Relaxed point defects in KSbO3 (R-3)

Each is one defect in a periodic cell, named by the atoms that it adds and removes. Nearby atoms may have rearranged, and its site needn't be the most stable one. Unless it was free, the lattice is the bulk crystal's, which may come from another functional.

One O vacancy (K12O35Sb12, charge +1, atomic moments summing to 0.7 μB), loosely relaxed in r2SCAN:
59
Lattice="-2.6985 -7.79 6.103 -8.0956 1.558 6.103 -8.0956 -1.558 -6.103" pbc="T T T"
K -8.112 -1.499 -3.563
K -8.13 -4.601 -2.596
O -11.326 -4.736 -1.186
O -6.63 -2.009 -1.187
O -11.909 -1.834 -1.164
O -9.172 -6.495 -1.116
Sb -5.38 -3.174 -0.057
Sb -10.853 -3.146 -0.067
Sb -2.716 -1.556 0.026
Sb -13.524 -1.538 0.038
Sb -10.796 -6.259 0.051
Sb -7.959 -1.461 0.179
O -9.656 -1.892 1.044
O -12.436 -6.567 1.142
O -4.82 -4.684 1.122
O -12.392 -2.798 1.124
O -15.156 -1.863 1.137
O -4.376 -1.872 1.091
O -12.961 0.018 1.14
O -2.19 0.013 1.142
O -9.684 -7.485 1.151
O -7.017 -6.575 1.158
O -10.309 -4.666 1.154
O -6.945 -2.812 1.193
O -7.45 0.106 1.179
K -13.505 -4.664 2.597
K -8.112 -4.718 2.615
K -10.803 -0.008 2.593
K -5.311 0.018 2.649
K -8.113 -7.855 3.51
K -13.475 -7.731 3.488
K -10.789 -3.128 3.498
K -5.408 -3.121 3.486
O -5.949 -7.81 4.95
O -11.903 -4.991 4.934
O -11.891 -1.227 4.917
O -9.216 -0.31 4.943
O -11.303 -7.856 5.01
O -16.756 -7.792 4.965
O -14.551 -5.931 4.969
O -9.136 -5.922 4.956
O -3.75 -5.936 4.969
O -6.485 -4.962 4.962
O -14.068 -3.176 4.975
O -8.632 -3.138 4.95
O -6.465 -1.232 4.964
Sb -10.772 -6.182 6.041
Sb -8.113 -1.554 6.049
Sb -16.188 -6.226 6.06
Sb -5.406 -6.234 6.051
Sb -8.08 -4.656 6.148
Sb -13.493 -4.709 6.153
O -12.373 -5.966 7.224
O -7.001 -5.919 7.243
O -9.74 -4.945 7.214
O -7.566 -3.071 7.249
O -9.724 -1.256 7.232
K -10.783 -3.129 8.725
K -10.796 -6.238 9.59

One interstitial Sb atom (K12O36Sb13, charge +2, atomic moments summing to 0.8 μB), loosely relaxed in r2SCAN:
61
Lattice="-2.6985 -7.79 6.103 -8.0956 1.558 6.103 -8.0956 -1.558 -6.103" pbc="T T T"
K -8.111 -1.711 -3.474
K -8.177 -4.689 -2.574
O -9.207 -6.62 -1.258
O -11.25 -4.661 -1.271
O -9.144 -2.723 -1.136
O -6.574 -1.668 -1.069
O -11.945 -1.903 -1.048
Sb -10.763 -6.22 -0.13
Sb -10.757 -3.142 -0.1
Sb -5.488 -2.992 -0.028
Sb -13.575 -1.541 0.007
Sb -8.187 -1.46 0.112
Sb -2.76 -1.497 0.093
O -9.809 -7.539 1.046
O -12.652 -6.186 1.007
O -12.621 -3.142 1.032
O -7.155 -6.497 1.103
O -10.245 -4.684 1.074
O -15.143 -1.94 1.149
O -12.982 -0.02 1.138
O -2.158 0.144 1.141
O -5.028 -4.541 1.162
O -7.06 -2.664 1.197
O -9.868 -1.904 1.167
O -4.365 -1.822 1.204
O -7.773 0.098 1.292
Sb -13.626 -4.639 1.949
K -2.85 -4.609 2.508
K -8.028 -4.549 2.576
K -5.546 0.021 2.568
K -10.759 0.097 2.601
K -10.877 -6.266 3.071
K -8.022 -7.826 3.46
K -5.41 -3.069 3.51
K -13.719 -7.869 3.556
K -10.914 -2.923 3.556
O -16.711 -7.813 4.914
O -6.628 -4.977 4.917
O -14.105 -3.006 4.939
O -6.553 -1.184 4.903
O -6.014 -7.784 4.984
O -14.554 -5.864 4.958
O -3.885 -5.839 4.966
O -11.901 -4.854 5.048
O -11.943 -1.121 4.992
O -9.281 -0.228 4.952
O -11.537 -7.71 5.1
O -9.274 -5.986 5.056
O -8.771 -3.132 5.081
Sb -16.192 -6.241 6.027
Sb -5.511 -6.207 6.017
Sb -8.18 -1.475 5.991
Sb -8.189 -4.719 6.13
Sb -13.589 -4.543 6.125
Sb -10.933 -6.146 6.232
O -7.316 -3.081 7.137
O -7.039 -5.867 7.274
O -12.51 -5.726 7.346
O -9.741 -4.934 7.329
O -9.695 -1.207 7.261
K -10.823 -6.125 9.671
